Relaxed crystal structures

ZnTiN2 (Pna21), relaxed in r2SCAN:
{"group": "Pna2_1", "cell": {"a": 5.653, "b": 6.525, "c": 5.189}, "sites": [["Zn", "4a", 0.0867, 0.124, 0], ["Ti", "4a", 0.0835, 0.6258, 0.0008], ["N", "4a", 0.0709, 0.6147, 0.6301], ["N", "4a", 0.0896, 0.1349, 0.6058]]}

TiMoN2 (Pmmn), relaxed in r2SCAN:
{"group": "Pmmn", "origin": 2, "cell": {"a": 2.876, "b": 5.401, "c": 4.975}, "sites": [["Ti", "2a", 0.25, 0.25, 0.0799], ["Mo", "2b", 0.25, 0.75, 0.412], ["N", "4e", 0.25, 0.4997, 0.7498]]}

Mg4TiN4 (P-1), relaxed in r2SCAN:
{"group": "P-1", "cell": {"a": 5.424, "b": 5.443, "c": 8.218, "alpha": 70.68, "beta": 83.59, "gamma": 68.87}, "sites": [["Mg", "2i", 0.2267, 0.3235, 0.2957], ["Mg", "2i", 0.2366, 0.5549, 0.9259], ["Mg", "2i", 0.242, 0.9793, 0.0867], ["Mg", "2i", 0.2548, 0.7401, 0.5028], ["Ti", "2i", 0.2222, 0.1072, 0.7301], ["N", "2i", 0.0063, 0.9148, 0.696], ["N", "2i", 0.01, 0.309, 0.8792], ["N", "2i", 0.3404, 0.3196, 0.5267], ["N", "2i", 0.4929, 0.8088, 0.8915]]}

Mg4TiN4 (Cmcm), relaxed in r2SCAN:
{"group": "Cmcm", "cell": {"a": 8.44, "b": 7.886, "c": 6.573}, "sites": [["Mg", "8e", 0.1593, 0, 0], ["Mg", "8g", 0.1522, 0.7216, 0.25], ["Ti", "4c", 0, 0.3388, 0.25], ["N", "8f", 0, 0.2051, -0.0011], ["N", "8g", 0.2014, 0.4597, 0.25]]}

TaMoN2 (Pmmn), relaxed in r2SCAN:
{"group": "Pmmn", "origin": 2, "cell": {"a": 2.935, "b": 5.581, "c": 5.048}, "sites": [["Ta", "2a", 0.25, 0.25, 0.0806], ["Mo", "2b", 0.25, 0.75, 0.4148], ["N", "4e", 0.25, 0.502, 0.752]]}
